Relaxed structures from a DFT study of Al at the Σ13 (431)[-111] symmetric tilt grain boundary in bcc Mo

They can include metastable forms and reference structures, such as a clean host or a free molecule. Learned potentials proposed many of the starting structures, and made any amorphous part.

A bicrystal and its third vector (AlMo159), relaxed in r2SCAN:
160
Lattice="10.9146 0 0.0026 -4.5478 9.2756 -0.0103 0.0061 -0.0249 25.187" pbc="T T T"
Mo 1.442 1.67 0.618
Mo 4.17 1.663 0.619
Mo 6.901 1.665 0.619
Mo 9.627 1.666 0.619
Mo -2.056 4.204 0.892
Mo 0.672 4.207 0.895
Mo 3.401 4.206 0.896
Mo 6.127 4.202 0.891
Mo -2.868 6.834 1.713
Mo -0.141 6.836 1.715
Mo 2.587 6.836 1.715
Mo 5.316 6.833 1.717
Mo -3.894 9.24 2.319
Mo -1.169 9.242 2.327
Mo 1.563 9.242 2.328
Mo 4.292 9.24 2.33
Mo -0.27 2.518 2.943
Mo 2.458 2.516 2.945
Mo 5.187 2.518 2.945
Mo 7.915 2.517 2.944
Mo -1.123 4.972 3.453
Mo 1.605 4.973 3.457
Mo 4.333 4.974 3.455
Mo 7.064 4.972 3.456
Mo -2.056 7.478 4.157
Mo 0.673 7.478 4.157
Mo 3.4 7.474 4.157
Mo 6.133 7.478 4.155
Mo 1.576 0.707 4.778
Mo 4.307 0.706 4.776
Mo 7.032 0.708 4.776
Mo 9.761 0.701 4.769
Mo 0.656 3.207 5.38
Mo 3.386 3.207 5.379
Mo 6.112 3.206 5.378
Mo 8.843 3.206 5.382
Mo -0.223 5.696 5.963
Mo 2.508 5.698 5.97
Mo 5.235 5.694 5.968
Mo 7.964 5.695 5.966
Mo -3.885 8.208 6.635
Mo -1.16 8.209 6.635
Mo 1.57 8.206 6.639
Mo 4.304 8.217 6.634
Mo -0.216 1.42 7.223
Mo 2.514 1.422 7.233
Mo 5.228 1.424 7.249
Mo 7.966 1.418 7.227
Mo -1.14 3.923 7.827
Mo 1.592 3.924 7.827
Mo 4.321 3.921 7.826
Mo 7.044 3.922 7.835
Mo -2.046 6.419 8.446
Mo 0.669 6.433 8.441
Mo 3.405 6.428 8.439
Mo 6.127 6.422 8.439
Mo -2.988 8.922 9.144
Mo 2.473 8.929 9.149
Mo 5.2 8.928 9.144
Mo -0.254 8.93 9.15
Mo 0.694 2.106 9.641
Mo 3.393 2.126 9.719
Mo 6.166 2.11 9.662
Mo 8.886 2.1 9.656
Mo 2.535 4.693 10.236
Mo -0.195 4.637 10.284
Mo 5.246 4.663 10.279
Mo 7.973 4.668 10.271
Mo -1.234 7.07 10.871
Mo 1.495 7.064 10.885
Mo 4.229 7.078 10.883
Mo 6.945 7.071 10.876
Mo 2.515 0.37 11.738
Mo 5.243 0.411 11.716
Mo 7.945 0.402 11.715
Mo -0.188 0.461 11.739
Al 1.721 2.963 11.947
Mo 7.183 2.946 11.979
Mo -1.023 2.952 11.969
Mo 4.461 2.971 11.978
Mo -3.268 7.549 13.21
Mo -0.529 7.543 13.201
Mo 2.198 7.573 13.215
Mo 4.929 7.572 13.213
Mo 0.269 4.987 13.44
Mo 2.988 5.038 13.431
Mo 5.71 5.032 13.506
Mo 8.418 5.02 13.499
Mo 1.038 2.375 14.31
Mo 3.766 2.393 14.281
Mo 6.502 2.39 14.303
Mo 9.239 2.391 14.302
Mo 7.53 -0.011 14.916
Mo -2.477 9.259 14.894
Mo 0.249 9.253 14.892
Mo 5.71 9.254 14.914
Mo -1.544 6.699 15.519
Mo 1.181 6.698 15.522
Mo 3.905 6.704 15.532
Mo 6.637 6.713 15.537
Mo -0.691 4.243 16.033
Mo 2.032 4.24 16.031
Mo 7.492 4.247 16.047
Mo 4.761 4.252 16.036
Mo 0.239 1.744 16.743
Mo 2.966 1.746 16.738
Mo 5.683 1.746 16.736
Mo 8.422 1.748 16.743
Mo -0.67 8.515 17.349
Mo -3.397 8.515 17.357
Mo 2.059 8.515 17.355
Mo 4.787 8.521 17.362
Mo -2.474 6.011 17.958
Mo 0.254 6.01 17.954
Mo 2.98 6.01 17.958
Mo 5.708 6.012 17.961
Mo -1.596 3.525 18.549
Mo 1.131 3.524 18.547
Mo 3.858 3.524 18.548
Mo 6.585 3.524 18.55
Mo 2.068 1.013 19.219
Mo 4.797 1.01 19.22
Mo 7.522 1.014 19.222
Mo 10.251 1.011 19.225
Mo -1.602 7.8 19.808
Mo 1.125 7.799 19.809
Mo 3.852 7.798 19.812
Mo 6.583 7.8 19.811
Mo -0.681 5.296 20.411
Mo 2.047 5.297 20.415
Mo 4.776 5.299 20.417
Mo 7.505 5.298 20.415
Mo 0.234 2.793 21.026
Mo 2.963 2.794 21.026
Mo 5.69 2.793 21.028
Mo 8.418 2.792 21.03
Mo 1.166 0.289 21.733
Mo 3.893 0.289 21.731
Mo 6.621 0.289 21.732
Mo 9.35 0.29 21.73
Mo -2.529 7.107 22.241
Mo 0.199 7.108 22.242
Mo 2.927 7.109 22.244
Mo 5.656 7.108 22.244
Mo -1.606 4.556 22.859
Mo 1.123 4.555 22.861
Mo 3.851 4.555 22.862
Mo 6.579 4.555 22.863
Mo -0.584 2.149 23.47
Mo 2.146 2.148 23.47
Mo 4.874 2.15 23.474
Mo 7.604 2.15 23.473
Mo -4.317 8.795 24.287
Mo -1.589 8.795 24.292
Mo 1.138 8.794 24.289
Mo 3.867 8.794 24.292
Mo -0.818 6.255 24.568
Mo 1.908 6.254 24.57
Mo 4.638 6.256 24.57
Mo 7.368 6.258 24.57

A bicrystal and its third vector (Mo160), relaxed in r2SCAN:
160
Lattice="10.9146 0 0 -4.5478 9.2756 0 0 0 25.2088" pbc="T T T"
Mo 1.449 1.671 0.618
Mo 4.178 1.671 0.618
Mo 6.906 1.671 0.618
Mo 9.635 1.671 0.618
Mo -2.051 4.208 0.894
Mo 0.678 4.208 0.894
Mo 3.407 4.208 0.894
Mo 6.135 4.208 0.894
Mo -2.863 6.838 1.716
Mo -0.135 6.838 1.716
Mo 2.594 6.838 1.716
Mo 5.323 6.838 1.716
Mo -3.886 9.244 2.325
Mo -1.158 9.244 2.325
Mo 1.571 9.244 2.325
Mo 4.3 9.244 2.325
Mo -0.263 2.522 2.943
Mo 2.466 2.522 2.943
Mo 5.195 2.522 2.943
Mo 7.923 2.522 2.943
Mo -1.115 4.978 3.455
Mo 1.613 4.978 3.455
Mo 4.342 4.978 3.455
Mo 7.071 4.978 3.455
Mo -2.048 7.482 4.16
Mo 0.681 7.482 4.16
Mo 3.409 7.482 4.16
Mo 6.138 7.482 4.16
Mo 1.586 0.71 4.772
Mo 4.314 0.71 4.772
Mo 7.043 0.71 4.772
Mo 9.772 0.71 4.772
Mo 0.664 3.213 5.377
Mo 3.392 3.213 5.377
Mo 6.121 3.213 5.377
Mo 8.85 3.213 5.377
Mo -0.213 5.7 5.967
Mo 2.516 5.7 5.967
Mo 5.244 5.7 5.967
Mo 7.973 5.7 5.967
Mo -3.88 8.213 6.638
Mo -1.151 8.213 6.638
Mo 1.577 8.213 6.638
Mo 4.306 8.213 6.638
Mo -0.209 1.425 7.227
Mo 2.52 1.425 7.227
Mo 5.248 1.425 7.227
Mo 7.977 1.425 7.227
Mo -1.131 3.928 7.832
Mo 1.598 3.928 7.832
Mo 4.326 3.928 7.832
Mo 7.055 3.928 7.832
Mo -2.045 6.432 8.444
Mo 0.684 6.432 8.444
Mo 3.412 6.432 8.444
Mo 6.141 6.432 8.444
Mo -2.978 8.935 9.149
Mo -0.249 8.935 9.149
Mo 2.48 8.935 9.149
Mo 5.208 8.935 9.149
Mo 0.717 2.116 9.661
Mo 3.446 2.116 9.661
Mo 6.175 2.116 9.661
Mo 8.903 2.116 9.661
Mo -0.207 4.669 10.28
Mo 2.522 4.669 10.28
Mo 5.251 4.669 10.28
Mo 7.979 4.669 10.28
Mo -1.23 7.076 10.888
Mo 1.499 7.076 10.888
Mo 4.228 7.076 10.888
Mo 6.956 7.076 10.888
Mo 2.505 0.429 11.71
Mo 5.234 0.429 11.71
Mo 7.963 0.429 11.71
Mo 10.691 0.429 11.71
Mo -0.994 2.966 11.987
Mo 1.734 2.966 11.987
Mo 4.463 2.966 11.987
Mo 7.192 2.966 11.987
Mo -3.268 7.604 13.222
Mo -0.54 7.604 13.222
Mo 2.189 7.604 13.222
Mo 4.918 7.604 13.222
Mo 0.232 5.067 13.498
Mo 2.96 5.067 13.498
Mo 5.689 5.067 13.498
Mo 8.418 5.067 13.498
Mo 1.044 2.438 14.321
Mo 3.773 2.438 14.321
Mo 6.501 2.438 14.321
Mo 9.23 2.438 14.321
Mo 2.067 0.031 14.929
Mo 4.796 0.031 14.929
Mo 7.525 0.031 14.929
Mo 10.253 0.031 14.929
Mo -1.557 6.754 15.548
Mo 1.172 6.754 15.548
Mo 3.901 6.754 15.548
Mo 6.629 6.754 15.548
Mo -0.704 4.297 16.06
Mo 2.025 4.297 16.06
Mo 4.754 4.297 16.06
Mo 7.482 4.297 16.06
Mo 0.229 1.794 16.764
Mo 2.957 1.794 16.764
Mo 5.686 1.794 16.764
Mo 8.415 1.794 16.764
Mo -3.405 8.566 17.377
Mo -0.676 8.566 17.377
Mo 2.052 8.566 17.377
Mo 4.781 8.566 17.377
Mo -2.483 6.063 17.982
Mo 0.246 6.063 17.982
Mo 2.974 6.063 17.982
Mo 5.703 6.063 17.982
Mo -1.606 3.576 18.571
Mo 1.122 3.576 18.571
Mo 3.851 3.576 18.571
Mo 6.58 3.576 18.571
Mo 2.061 1.062 19.242
Mo 4.79 1.062 19.242
Mo 7.518 1.062 19.242
Mo 10.247 1.062 19.242
Mo -1.61 7.851 19.831
Mo 1.119 7.851 19.831
Mo 3.847 7.851 19.831
Mo 6.576 7.851 19.831
Mo -0.688 5.348 20.436
Mo 2.041 5.348 20.436
Mo 4.769 5.348 20.436
Mo 7.498 5.348 20.436
Mo 0.226 2.844 21.049
Mo 2.955 2.844 21.049
Mo 5.683 2.844 21.049
Mo 8.412 2.844 21.049
Mo 1.158 0.34 21.753
Mo 3.887 0.34 21.753
Mo 6.616 0.34 21.753
Mo 9.344 0.34 21.753
Mo -2.536 7.16 22.265
Mo 0.192 7.16 22.265
Mo 2.921 7.16 22.265
Mo 5.65 7.16 22.265
Mo -1.612 4.607 22.884
Mo 1.116 4.607 22.884
Mo 3.845 4.607 22.884
Mo 6.574 4.607 22.884
Mo -0.589 2.2 23.492
Mo 2.139 2.2 23.492
Mo 4.868 2.2 23.492
Mo 7.597 2.2 23.492
Mo -4.325 8.846 24.315
Mo -1.596 8.846 24.315
Mo 1.133 8.846 24.315
Mo 3.861 8.846 24.315
Mo -0.825 6.309 24.591
Mo 1.904 6.309 24.591
Mo 4.633 6.309 24.591
Mo 7.361 6.309 24.591

A bicrystal and its third vector (Mo40), relaxed in r2SCAN:
{"group": "P2_1/c", "cell": {"a": 2.729, "b": 25.206, "c": 9.32, "beta": 95.6}, "sites": [["Mo", "4e", 0.0196, 0.585, 0.0565], ["Mo", "4e", 0.0976, 0.2145, 0.7965], ["Mo", "4e", 0.1278, 0.0367, 0.9036], ["Mo", "4e", 0.1866, 0.6333, 0.5218], ["Mo", "4e", 0.2435, 0.1578, 0.2535], ["Mo", "4e", 0.2831, 0.5133, 0.8645], ["Mo", "4e", 0.2957, 0.6819, 0.9872], ["Mo", "4e", 0.4118, 0.1129, 0.7132], ["Mo", "4e", 0.4443, 0.5607, 0.3266], ["Mo", "4e", 0.4712, 0.2255, 0.0702]]}
